Relaxed structures from a DFT study of a free-standing (100) film of 6 cation layers cut from polar orthorhombic (Pca21) Hf0.5Zr0.5O2; polar axis c, Hf and Zr in alternate planes, with 2 NH3 taken up on each face per 26 Å² cell

They can include metastable forms, forms that only their symmetry keeps from distorting, and reference structures, such as a clean host or a free molecule. Many lattices were held, and may come from another functional. Learned potentials proposed many of the starting structures, and made any amorphous part.

A film (12 H, 6 Hf, 4 N, 24 O and 6 Zr atoms), relaxed in r2SCAN+rVV10:
52
Lattice="5.0387 0 0 0 5.0614 0 0 0 33.3" pbc="T T F"
H 0.365 3.054 7.019
H 2.22 4.354 7.155
N 0.113 2.718 7.941
H 2.259 0.762 7.97
H 0.328 1.719 8.016
N 2.482 4.826 8.011
H 4.134 2.778 8.063
H 3.501 4.771 8.131
O 2.591 2.302 9.14
O 5.008 0.182 9.318
Zr 1.309 3.717 9.879
Hf 3.744 1.247 10.437
O 4.849 2.886 10.928
O 2.373 4.929 11.203
O 2.443 2.407 11.78
O 4.761 0.41 12.136
Zr 3.729 3.721 12.693
Hf 1.346 1.206 13.025
O 0.333 2.944 13.583
O 2.692 4.988 14.011
O 2.697 2.447 14.351
O 0.326 0.447 14.777
Zr 1.339 3.71 15.346
Hf 3.702 1.183 15.665
O 4.696 2.968 16.205
O 2.352 4.983 16.696
O 2.339 2.433 16.952
O 4.721 0.455 17.418
Zr 3.708 3.702 17.976
Hf 1.36 1.168 18.301
O 0.369 2.976 18.827
O 2.704 4.972 19.33
O 2.726 2.418 19.571
O 0.333 0.464 20.074
Zr 1.342 3.693 20.596
Hf 3.705 1.184 20.945
O 4.677 2.993 21.468
O 2.345 4.991 21.919
O 2.29 2.431 22.188
O 4.656 0.515 22.839
Zr 3.637 3.708 23.247
Hf 1.392 1.171 23.572
O 0.373 3.039 24.194
H 1.119 3.678 24.343
O 2.385 4.731 24.458
N 2.872 2.244 24.845
H 3.544 1.559 25.145
H 2.653 2.858 25.618
N 0.386 0.704 25.792
H 4.638 0.066 25.892
H 1.213 0.265 26.181
H 0.184 1.569 26.281

A film (12 H, 6 Hf, 4 N, 24 O and 6 Zr atoms), relaxed in r2SCAN+rVV10:
52
Lattice="5.0387 0 0 0 5.0614 0 0 0 33" pbc="T T F"
H 0.168 4.149 7.025
H 1.226 2.867 7.128
H 4.659 2.638 7.437
N 0.393 3.294 7.519
H 2.689 0.395 7.742
H 3.563 4.154 8.24
N 2.901 4.856 8.528
O 2.402 2.266 8.894
H 1.114 1.218 9.005
O 0.36 0.592 9.148
Zr 1.394 3.749 9.778
Hf 3.643 1.227 10.114
O 4.642 3.079 10.482
O 2.303 5.021 11.181
O 2.361 2.48 11.445
O 4.708 0.516 11.856
Zr 3.727 3.75 12.407
Hf 1.366 1.189 12.76
O 0.37 3.011 13.242
O 2.732 4.985 13.804
O 2.715 2.441 14.029
O 0.354 0.482 14.497
Zr 1.351 3.708 15.049
Hf 3.698 1.174 15.382
O 4.687 2.99 15.892
O 2.339 4.975 16.432
O 2.338 2.426 16.644
O 4.713 0.468 17.131
Zr 3.711 3.697 17.679
Hf 1.367 1.16 18.011
O 0.38 2.982 18.524
O 2.717 4.966 19.047
O 2.733 2.411 19.27
O 0.345 0.465 19.782
Zr 1.349 3.687 20.301
Hf 3.71 1.176 20.65
O 4.681 2.991 21.168
O 2.35 4.984 21.628
O 2.297 2.424 21.89
O 4.661 0.51 22.544
Zr 3.645 3.702 22.952
Hf 1.4 1.163 23.276
O 0.382 3.034 23.896
H 1.129 3.672 24.048
O 2.392 4.722 24.165
N 2.882 2.236 24.547
H 3.55 1.547 24.847
H 2.66 2.847 25.322
N 0.398 0.706 25.495
H 4.662 0.054 25.594
H 1.23 0.284 25.894
H 0.177 1.571 25.975

A film (12 H, 6 Hf, 4 N, 24 O and 6 Zr atoms), relaxed in r2SCAN+rVV10:
52
Lattice="5.0387 0 0 0 5.0614 0 0 0 33.3" pbc="T T F"
H 0.347 3.053 7.012
H 2.194 4.375 7.135
N 0.096 2.718 7.934
H 2.242 0.772 7.969
H 0.308 1.719 8.009
N 2.46 4.834 7.997
H 4.117 2.781 8.058
H 3.478 4.775 8.114
O 2.577 2.307 9.144
O 4.989 0.182 9.306
Zr 1.29 3.725 9.869
Hf 3.733 1.248 10.436
O 4.848 2.88 10.927
O 2.367 4.923 11.194
O 2.45 2.397 11.794
O 4.762 0.402 12.125
Zr 3.729 3.72 12.695
Hf 1.339 1.201 13.025
O 0.324 2.933 13.588
O 2.688 4.985 14.005
O 2.688 2.444 14.367
O 0.317 0.43 14.768
Zr 1.337 3.71 15.353
Hf 3.703 1.178 15.666
O 4.713 2.945 16.218
O 2.357 4.98 16.689
O 2.357 2.432 16.983
O 4.738 0.423 17.399
Zr 3.722 3.699 17.991
Hf 1.358 1.156 18.302
O 0.343 2.924 18.856
O 2.708 4.968 19.32
O 2.696 2.413 19.642
O 0.316 0.383 20.022
Zr 1.332 3.689 20.638
Hf 3.714 1.138 20.936
O 4.771 2.843 21.525
O 2.39 4.94 21.916
O 2.428 2.386 22.356
O 4.816 0.276 22.634
Zr 3.754 3.692 23.334
Hf 1.324 1.116 23.512
O 0.306 2.812 24.195
O 2.75 0.084 24.48
H 4.286 0.43 25.358
N 2.801 2.742 25.441
H 1.808 2.992 25.385
N 0.258 0.486 25.574
H 2.914 1.763 25.693
H 0.587 4.643 25.891
H 3.27 3.355 26.094
H 0.418 1.187 26.288

A film (12 H, 6 Hf, 4 N, 24 O and 6 Zr atoms), relaxed in r2SCAN+rVV10:
52
Lattice="5.0387 0 0 0 5.0614 0 0 0 33.2" pbc="T T F"
H 0.169 4.172 6.984
H 1.214 2.88 7.092
H 4.644 2.667 7.398
N 0.385 3.316 7.481
H 2.681 0.424 7.702
H 3.556 4.182 8.195
N 2.893 4.882 8.486
O 2.397 2.293 8.857
H 1.108 1.242 8.965
O 0.354 0.616 9.108
Zr 1.389 3.775 9.739
Hf 3.639 1.252 10.075
O 4.64 3.101 10.445
O 2.3 5.046 11.141
O 2.36 2.504 11.413
O 4.707 0.536 11.814
Zr 3.725 3.776 12.372
Hf 1.362 1.213 12.721
O 0.361 3.027 13.208
O 2.727 5.01 13.761
O 2.704 2.464 14.006
O 0.344 0.493 14.452
Zr 1.347 3.735 15.018
Hf 3.697 1.195 15.344
O 4.7 2.994 15.863
O 2.342 4.999 16.384
O 2.359 2.448 16.643
O 4.726 0.46 17.075
Zr 3.723 3.723 17.656
Hf 1.359 1.175 17.974
O 0.354 2.956 18.504
O 2.707 4.984 18.99
O 2.69 2.423 19.329
O 0.312 0.404 19.695
Zr 1.332 3.719 20.302
Hf 3.714 1.149 20.619
O 4.745 2.882 21.148
O 2.431 4.92 21.566
O 2.388 2.338 22.123
O 4.868 0.311 22.346
Zr 3.772 3.718 22.896
Hf 1.341 1.11 23.4
O 0.029 2.639 23.971
O 2.611 4.78 24.187
H 3.526 2.163 25.126
H 4.166 0.19 25.193
N 2.506 2.213 25.239
N 0.149 0.15 25.314
H 2.276 3.208 25.306
H 0.384 4.216 25.292
H 2.249 1.715 26.082
H 0.394 0.539 26.216

A film (12 H, 6 Hf, 4 N, 24 O and 6 Zr atoms), relaxed in r2SCAN+rVV10:
52
Lattice="5.0387 0 0 0 5.0614 0 0 0 33" pbc="T T F"
H 0.172 4.142 7.017
H 1.213 2.847 7.128
H 4.641 2.64 7.429
N 0.383 3.285 7.514
H 2.679 0.39 7.739
H 3.554 4.149 8.235
N 2.89 4.848 8.523
O 2.392 2.258 8.891
H 1.103 1.209 9
O 0.349 0.583 9.144
Zr 1.384 3.741 9.774
Hf 3.633 1.219 10.11
O 4.632 3.07 10.479
O 2.294 5.012 11.178
O 2.352 2.471 11.443
O 4.699 0.507 11.852
Zr 3.718 3.741 12.405
Hf 1.357 1.18 12.757
O 0.361 3.002 13.24
O 2.723 4.977 13.802
O 2.706 2.432 14.027
O 0.344 0.473 14.495
Zr 1.343 3.699 15.047
Hf 3.689 1.165 15.381
O 4.68 2.981 15.891
O 2.331 4.966 16.43
O 2.331 2.416 16.644
O 4.706 0.459 17.13
Zr 3.703 3.688 17.678
Hf 1.359 1.151 18.011
O 0.372 2.973 18.525
O 2.709 4.956 19.047
O 2.725 2.402 19.271
O 0.337 0.457 19.783
Zr 1.342 3.679 20.301
Hf 3.702 1.168 20.652
O 4.673 2.982 21.169
O 2.342 4.976 21.63
O 2.289 2.415 21.892
O 4.654 0.502 22.546
Zr 3.636 3.693 22.953
Hf 1.392 1.155 23.278
O 0.373 3.024 23.899
H 1.118 3.662 24.051
O 2.385 4.715 24.167
N 2.873 2.228 24.549
H 3.545 1.542 24.848
H 2.655 2.842 25.323
N 0.389 0.695 25.5
H 4.644 0.055 25.602
H 1.218 0.26 25.891
H 0.184 1.561 25.983
